Relaxed point defects in HgSb2O6 (P-31m)

Each is one defect in a periodic cell, named by the atoms that it adds and removes. Nearby atoms may have rearranged, and its site needn't be the most stable one. Unless it was free, the lattice is the bulk crystal's, which may come from another functional.

Sb in place of one O atom (Hg8O47Sb17, charge +5), loosely relaxed in r2SCAN:
72
Lattice="0 0 -9.8502 -5.2952 -9.1715 0 -10.5903 0 0" pbc="T T T"
Hg -10.444 -9.136 -9.79
Hg -7.926 -4.621 -9.835
Hg -1.214 -0.251 -9.623
O -14.304 -6.613 -8.535
O -6.019 -4.691 -8.49
O -9.007 -2.81 -8.489
O -6.367 -7.565 -8.388
O -11.652 -7.533 -8.394
O -8.948 -6.418 -8.442
O -11.314 -4.626 -8.429
O -3.62 -2.923 -8.427
O -6.356 -1.8 -8.397
O -3.309 -0.105 -8.38
O -1.084 -1.826 -8.283
Sb -5.354 -6.217 -7.378
Sb -10.575 -6.148 -7.386
Sb -5.281 -3.193 -7.412
Sb -10.618 -3.145 -7.283
Sb -8.003 -7.705 -7.242
Sb -13.218 -7.515 -7.17
Sb -7.919 -1.811 -7.196
Sb -2.729 -1.641 -7.164
O -7.441 -0.078 -6.476
O -4.551 -4.725 -6.382
O -9.842 -4.65 -6.309
O -14.936 -7.549 -6.237
O -9.69 -7.531 -6.239
O -6.97 -6.361 -6.244
O -12.204 -6.241 -6.184
O -6.906 -3.089 -6.194
O -12.255 -2.969 -6.161
O -9.622 -1.758 -6.24
O -4.417 -1.842 -6.217
O -2.039 -0.074 -6.184
Hg -5.316 -9.138 -4.859
Hg -7.882 -4.663 -4.858
Hg -5.24 0 -4.929
Hg -2.661 -4.54 -4.846
O -13.701 -9.1 -3.65
O -8.572 -9.074 -3.625
O -11.416 -7.385 -3.563
O -6.231 -7.322 -3.608
O -3.639 -6.228 -3.564
O -11.502 -1.664 -3.626
O -6.119 -1.618 -3.58
O -8.91 -6.145 -3.548
O -11.255 -4.515 -3.467
O -5.916 -4.48 -3.492
O -3.589 -2.857 -3.546
O -8.916 -2.816 -3.549
Sb -13.102 -7.511 -2.652
Sb -7.918 -7.518 -2.574
Sb -7.808 -1.517 -2.643
Sb -2.61 -1.461 -2.608
Sb -5.283 -6.025 -2.462
Sb -10.563 -2.977 -2.466
Sb -10.527 -6.003 -2.388
Sb -5.201 -3 -2.392
O -7.108 -9.071 -1.664
O -14.775 -7.582 -1.457
O -9.523 -7.397 -1.388
O -12.234 -6.253 -1.384
O -6.891 -6.291 -1.356
O -6.899 -2.749 -1.396
O -1.574 -2.66 -1.359
O -4.211 -1.589 -1.391
O -9.463 -1.434 -1.439
O -12.643 -9.082 -1.278
O -4.516 -4.572 -1.331
O -9.841 -4.444 -1.315
Sb -14.356 -9.056 -0.192
Hg -13.16 -4.496 -0.011

Sb in place of one O atom (Hg8O47Sb17, charge +4, atomic moments summing to 0.7 μB), loosely relaxed in r2SCAN:
72
Lattice="0 0 -9.8502 -5.2952 -9.1715 0 -10.5903 0 0" pbc="T T T"
Hg -5.128 -0.003 -9.815
Sb -14.63 -8.576 -9.714
O -14.124 -6.757 -8.638
O -6.091 -7.649 -8.456
O -8.759 -6.427 -8.511
O -5.77 -4.736 -8.54
O -8.831 -2.904 -8.487
O -6.135 -1.79 -8.452
O -11.436 -7.612 -8.44
O -11.125 -4.639 -8.431
O -3.405 -2.956 -8.436
O -3.153 -0.166 -8.369
O -11.428 -1.732 -8.165
Sb -10.4 -6.192 -7.428
Sb -5.188 -6.246 -7.388
Sb -5.121 -3.214 -7.45
Sb -7.806 -7.746 -7.345
Sb -10.43 -3.178 -7.267
Sb -7.75 -1.741 -7.283
Sb -13 -7.715 -7.187
Sb -2.545 -1.649 -7.122
O -4.36 -4.752 -6.409
O -14.741 -7.568 -6.281
O -9.489 -7.552 -6.316
O -6.813 -6.392 -6.313
O -12.07 -6.308 -6.294
O -9.694 -4.708 -6.292
O -6.771 -3.099 -6.316
O -12.09 -3.019 -6.167
O -4.253 -1.883 -6.24
O -9.425 -1.791 -6.245
O -7.111 -0.152 -6.23
O -1.885 -0.06 -6.157
Hg -10.549 -9.149 -4.915
Hg -5.268 -9.127 -4.864
Hg -13.227 -4.587 -4.873
Hg -7.898 -4.609 -4.891
O -8.68 -9.032 -3.703
O -1.039 -1.674 -3.703
O -13.93 -9.055 -3.554
O -6.347 -7.285 -3.595
O -9.045 -6.159 -3.587
O -3.767 -6.181 -3.562
O -8.968 -2.787 -3.552
O -3.798 -2.809 -3.627
O -11.615 -7.379 -3.515
O -11.354 -4.519 -3.549
O -6.092 -4.406 -3.528
O -6.339 -1.487 -3.438
Sb -2.742 -1.456 -2.731
Sb -13.297 -7.478 -2.566
Sb -8.033 -7.492 -2.583
Sb -5.426 -5.939 -2.486
Sb -10.646 -2.971 -2.534
Sb -8.042 -1.444 -2.456
Sb -10.652 -6.001 -2.423
Sb -5.382 -2.91 -2.408
O -7.28 -9.088 -1.696
O -1.753 -2.721 -1.492
O -9.65 -7.404 -1.419
O -4.383 -7.353 -1.397
O -12.363 -6.168 -1.371
O -7.052 -6.21 -1.383
O -9.999 -4.459 -1.37
O -4.679 -4.472 -1.388
O -9.725 -1.55 -1.424
O -4.297 -1.546 -1.433
O -7.027 -2.71 -1.305
O -12.943 -8.961 -1.161
Hg -7.943 -4.575 -0.006
Hg -13.165 -4.498 -0.039
Hg -1.245 -0.767 -0.036

Sb in place of one Hg atom (Hg7O48Sb17, charge +3), loosely relaxed in r2SCAN:
72
Lattice="0 0 -9.8502 -5.2952 -9.1715 0 -10.5903 0 0" pbc="T T T"
Hg -7.962 -4.587 -9.841
Hg -2.667 -4.583 -9.841
Hg -5.313 0 -9.843
Sb -0.022 0 -9.842
O -14.188 -9.164 -8.601
O -8.626 -9.164 -8.551
O -6.165 -7.681 -8.601
O -3.649 -6.289 -8.569
O -8.947 -2.864 -8.554
O -0.872 -1.48 -8.595
O -11.604 -7.447 -8.505
O -8.934 -6.303 -8.502
O -11.265 -4.562 -8.49
O -5.968 -4.586 -8.501
O -3.638 -2.851 -8.491
O -6.312 -1.702 -8.505
Sb -7.973 -7.666 -7.443
Sb -13.264 -7.595 -7.448
Sb -10.599 -6.106 -7.392
Sb -5.268 -6.099 -7.445
Sb -10.564 -3.052 -7.432
Sb -5.309 -3.045 -7.392
Sb -7.972 -1.554 -7.444
Sb -2.68 -1.486 -7.434
O -12.633 -9.16 -6.459
O -6.937 -6.336 -6.453
O -4.32 -7.453 -6.357
O -1.64 -2.809 -6.437
O -7.268 -9.16 -6.343
O -9.624 -7.49 -6.331
O -12.287 -6.257 -6.333
O -9.881 -4.57 -6.325
O -4.593 -4.584 -6.332
O -6.994 -2.892 -6.332
O -9.618 -1.691 -6.345
O -4.336 -1.658 -6.326
Hg -7.963 -4.583 -4.916
Hg -2.667 -4.588 -4.916
Hg -5.315 0 -4.918
Hg -0.018 0.001 -4.917
O -11.588 -7.513 -3.506
O -6.306 -7.479 -3.489
O -8.93 -6.278 -3.501
O -11.331 -4.586 -3.501
O -6.043 -4.601 -3.508
O -3.635 -2.914 -3.501
O -6.299 -1.68 -3.501
O -1.013 -1.717 -3.477
O -8.653 -0.01 -3.49
O -3.695 -6.362 -3.394
O -8.987 -2.836 -3.378
O -3.292 -0.011 -3.379
Sb -13.243 -7.684 -2.399
Sb -7.952 -7.618 -2.392
Sb -10.614 -6.125 -2.441
Sb -5.361 -6.12 -2.399
Sb -10.656 -3.071 -2.387
Sb -5.324 -3.066 -2.441
Sb -2.66 -1.574 -2.387
Sb -7.95 -1.505 -2.391
O -9.613 -7.469 -1.33
O -12.285 -6.32 -1.342
O -6.979 -6.308 -1.28
O -9.957 -4.584 -1.33
O -4.66 -4.61 -1.342
O -6.989 -2.868 -1.331
O -1.685 -2.882 -1.266
O -4.32 -1.724 -1.329
O -7.304 -0.007 -1.279
O -4.463 -7.694 -1.237
O -9.76 -1.489 -1.232
O -1.74 -0.007 -1.234

Sb in place of one Hg atom (Hg15O96Sb33, charge +1), loosely relaxed in r2SCAN:
144
Lattice="-7.9428 4.5858 -9.8502 7.9428 -4.5858 -9.8502 -13.2379 -4.5858 0" pbc="T T T"
O -11.342 -4.586 -18.34
O -8.929 -2.889 -18.33
O -6.274 -1.707 -18.325
Sb -5.29 -3.058 -17.238
Sb -10.588 -3.047 -17.247
Sb -7.938 -1.529 -17.24
Sb -2.65 -1.521 -17.243
O -9.923 -4.585 -16.188
O -12.252 -2.881 -16.167
O -6.957 -2.883 -16.156
O -1.653 -2.865 -16.184
O -9.61 -1.701 -16.163
O -4.308 -1.695 -16.161
O 0.984 -1.7 -16.164
O -7.258 -0.002 -16.151
O -1.961 0.001 -16.162
Hg -13.235 -4.582 -14.762
Hg -7.948 -4.579 -14.781
Hg -5.303 0.001 -14.769
O -8.922 -6.287 -13.392
O -11.268 -4.589 -13.401
O -5.983 -4.59 -13.389
O -0.691 -4.589 -13.401
O -14.229 -2.879 -13.401
O -8.923 -2.883 -13.398
O -3.63 -2.891 -13.4
O 1.669 -2.888 -13.397
O -16.872 -1.696 -13.392
O -11.576 -1.704 -13.401
O -6.278 -1.702 -13.392
O -0.987 -1.707 -13.407
O -8.63 0.003 -13.388
O -3.339 0.003 -13.397
O -6.289 1.718 -13.362
Sb -7.943 -7.632 -12.307
Sb -5.305 -6.113 -12.307
Sb -10.591 -3.057 -12.316
Sb -5.293 -3.059 -12.311
Sb -0.002 -3.057 -12.318
Sb -18.527 -1.521 -12.307
Sb -13.24 -1.528 -12.316
Sb -7.942 -1.53 -12.309
Sb -2.648 -1.529 -12.318
Sb 2.647 -1.53 -12.31
Sb -7.955 1.524 -12.305
Sb -2.651 1.529 -12.31
O -4.353 -7.536 -11.211
O -6.952 -6.304 -11.201
O -1.678 -6.293 -11.224
O -9.911 -4.587 -11.231
O -4.614 -4.598 -11.223
O 0.669 -4.585 -11.23
O -12.256 -2.883 -11.232
O -6.955 -2.88 -11.224
O -1.663 -2.879 -11.233
O 3.639 -2.889 -11.221
O -14.905 -1.702 -11.23
O -9.606 -1.704 -11.228
O -4.308 -1.711 -11.229
O 0.983 -1.706 -11.23
O -17.874 0.001 -11.2
O -12.561 0.001 -11.229
O -7.261 0.009 -11.221
O -1.972 0 -11.23
O -9.6 1.719 -11.197
O -4.324 1.709 -11.222
O -7 2.949 -11.211
Hg -7.956 -4.565 -9.851
Hg -15.861 -0.001 -9.851
Hg -10.604 -0.022 -9.85
Hg -2.635 -4.564 -9.848
Hg 2.624 -4.584 -9.848
Hg -5.282 -0.02 -9.848
Hg 0 0 -9.85
O -6.241 -7.531 -8.49
O -8.915 -6.293 -8.477
O -3.638 -6.304 -8.503
O -11.266 -4.585 -8.469
O -5.977 -4.594 -8.479
O -0.676 -4.587 -8.471
O 4.635 -4.586 -8.498
O -14.22 -2.879 -8.469
O -8.93 -2.874 -8.47
O -3.632 -2.881 -8.471
O 1.668 -2.882 -8.469
O -16.875 -1.697 -8.479
O -11.574 -1.707 -8.467
O -6.283 -1.705 -8.475
O -0.982 -1.702 -8.467
O -13.906 0 -8.469
O -8.624 0.012 -8.477
O -3.327 0.002 -8.469
O -11.561 1.708 -8.476
O -6.286 1.719 -8.499
O -8.886 2.949 -8.491
Sb -10.587 -6.114 -7.389
Sb -5.284 -6.109 -7.396
Sb -15.884 -3.055 -7.389
Sb -10.59 -3.056 -7.381
Sb -5.296 -3.055 -7.391
Sb 0.002 -3.057 -7.384
Sb 5.289 -3.063 -7.393
Sb -13.235 -1.528 -7.381
Sb -7.945 -1.525 -7.388
Sb -2.647 -1.528 -7.384
Sb -7.933 1.528 -7.393
Sb -5.294 3.047 -7.393
O -6.949 -6.302 -6.337
O -9.9 -4.588 -6.302
O -4.608 -4.588 -6.312
O -12.251 -2.878 -6.293
O -6.96 -2.883 -6.307
O -1.662 -2.881 -6.299
O 3.634 -2.889 -6.307
O -14.906 -1.697 -6.303
O -9.608 -1.694 -6.299
O -4.315 -1.702 -6.302
O 0.991 -1.706 -6.298
O -12.547 0.003 -6.298
O -7.255 0.006 -6.311
O -1.97 0.004 -6.298
O -4.316 1.702 -6.308
Hg -7.935 -4.586 -4.931
Hg -2.648 -4.586 -4.925
Hg -10.59 0.001 -4.925
Hg -5.291 -0.006 -4.919
Hg -0.002 -0.003 -4.939
O -11.277 -4.587 -3.539
O -5.98 -4.583 -3.548
O -14.222 -2.886 -3.536
O -8.929 -2.89 -3.538
O -3.628 -2.885 -3.538
O -11.585 -1.719 -3.515
O -6.281 -1.702 -3.543
O -0.986 -1.704 -3.534
O -3.314 0 -3.511
Sb -10.588 -3.064 -2.457
Sb -5.299 -3.056 -2.459
Sb -7.948 -1.526 -2.461
Sb -2.649 -1.54 -2.454
O -6.963 -2.878 -1.375
O -4.308 -1.696 -1.37
O -1.891 0 -1.36
Sb -0.002 -0.001 -0.004

One Hg vacancy (Hg15O96Sb32, charge -2), loosely relaxed in r2SCAN:
143
Lattice="-7.9428 4.5858 -9.8502 7.9428 -4.5858 -9.8502 -13.2379 -4.5858 0" pbc="T T T"
O -11.213 -4.584 -18.312
O -8.919 -2.869 -18.316
O -6.283 -1.697 -18.317
Sb -10.595 -3.079 -17.236
Sb -5.304 -3.055 -17.235
Sb -7.946 -1.524 -17.23
Sb -2.631 -1.537 -17.239
O -4.311 -1.709 -16.15
O -7.264 0.006 -16.152
O -9.884 -4.588 -16.113
O -12.25 -2.874 -16.132
O -6.96 -2.876 -16.146
O -1.679 -2.907 -16.111
O -9.606 -1.708 -16.147
O 0.99 -1.714 -16.139
O -1.979 0.001 -16.14
Hg -7.942 -4.604 -14.766
Hg -5.279 0.009 -14.784
Hg -0.004 -0.008 -14.809
O -8.935 -6.302 -13.394
O -11.281 -4.583 -13.388
O -5.969 -4.584 -13.401
O -0.669 -4.584 -13.391
O -14.213 -2.891 -13.388
O -8.931 -2.883 -13.399
O -3.633 -2.872 -13.391
O 1.656 -2.876 -13.391
O -16.875 -1.718 -13.392
O -11.573 -1.704 -13.394
O -6.283 -1.705 -13.405
O -0.982 -1.703 -13.38
O -8.617 0.002 -13.403
O -3.317 -0.004 -13.391
O -6.262 1.682 -13.437
Sb -10.592 -6.112 -12.31
Sb -5.278 -6.125 -12.312
Sb -10.59 -3.057 -12.309
Sb -5.301 -3.051 -12.316
Sb 0 -3.061 -12.301
Sb 5.298 -3.077 -12.306
Sb -13.237 -1.529 -12.309
Sb -7.947 -1.528 -12.32
Sb -2.649 -1.531 -12.301
Sb -7.925 1.543 -12.314
Sb -2.644 1.527 -12.31
Sb -5.313 3.049 -12.304
O -6.976 -6.256 -11.267
O -17.815 0.001 -11.265
O -9.622 1.675 -11.271
O -4.279 -7.413 -11.241
O -1.645 -6.286 -11.232
O -9.909 -4.583 -11.226
O -4.62 -4.568 -11.232
O 0.698 -4.588 -11.225
O -12.252 -2.88 -11.223
O -6.966 -2.883 -11.234
O -1.668 -2.89 -11.217
O 3.619 -2.872 -11.225
O -14.899 -1.703 -11.226
O -9.611 -1.7 -11.23
O -4.321 -1.691 -11.225
O 0.98 -1.701 -11.221
O -12.551 -0.003 -11.23
O -7.268 -0.013 -11.234
O -1.962 -0.003 -11.221
O -4.296 1.697 -11.224
O -6.931 2.831 -11.237
Hg 2.68 -4.592 -9.851
Hg -10.571 0.034 -9.851
Hg -5.315 0.024 -9.851
Hg 0.001 0 -9.85
Hg -7.922 -4.61 -9.85
Hg -2.667 -4.619 -9.85
Hg -15.916 0.006 -9.849
O -6.306 -7.417 -8.463
O -8.941 -6.283 -8.477
O -11.275 -4.583 -8.48
O -5.969 -4.572 -8.467
O -0.686 -4.583 -8.47
O -14.217 -2.885 -8.479
O -8.916 -2.895 -8.476
O -3.625 -2.885 -8.47
O 1.662 -2.883 -8.475
O -16.856 -1.713 -8.476
O -11.569 -1.696 -8.484
O -6.271 -1.703 -8.467
O -0.984 -1.706 -8.477
O -13.934 0.002 -8.476
O -8.618 -0.017 -8.469
O -3.327 -0.003 -8.475
O -11.592 1.7 -8.469
O -8.958 2.827 -8.46
O -3.614 -6.261 -8.429
O 4.579 -4.587 -8.436
O -6.261 1.671 -8.434
Sb -7.923 -7.634 -7.397
Sb -5.311 -6.128 -7.386
Sb -10.588 -3.054 -7.4
Sb -5.29 -3.058 -7.38
Sb 0.001 -3.057 -7.391
Sb -18.535 -1.508 -7.395
Sb -13.237 -1.525 -7.4
Sb -7.936 -1.535 -7.385
Sb -2.647 -1.528 -7.391
Sb 2.645 -1.528 -7.391
Sb -7.958 1.539 -7.389
Sb -2.645 1.526 -7.391
O -6.975 -6.268 -6.264
O -9.92 -4.581 -6.31
O -4.62 -4.588 -6.297
O -12.255 -2.883 -6.32
O -6.953 -2.88 -6.295
O -1.663 -2.882 -6.307
O 3.638 -2.868 -6.308
O -14.893 -1.71 -6.31
O -9.604 -1.714 -6.31
O -4.306 -1.702 -6.301
O 0.976 -1.695 -6.312
O -12.568 -0.002 -6.31
O -7.268 -0.002 -6.3
O -1.956 -0.003 -6.312
O -4.302 1.716 -6.307
Hg -13.233 -4.578 -4.892
Hg -7.958 -4.595 -4.916
Hg -2.647 -4.586 -4.925
Hg -10.59 0 -4.925
Hg -5.295 0.019 -4.934
O -11.258 -4.587 -3.56
O -14.227 -2.872 -3.562
O -8.926 -2.877 -3.55
O -3.63 -2.877 -3.553
O -11.558 -1.679 -3.59
O -6.276 -1.709 -3.555
O -0.987 -1.711 -3.568
O -3.353 0.002 -3.588
O -5.972 -4.591 -3.549
Sb -5.29 -3.061 -2.47
Sb -10.606 -3.049 -2.461
Sb -7.933 -1.531 -2.465
Sb -2.642 -1.507 -2.465
O -6.954 -2.889 -1.383
O -4.318 -1.716 -1.384
O -2.024 -0.001 -1.389
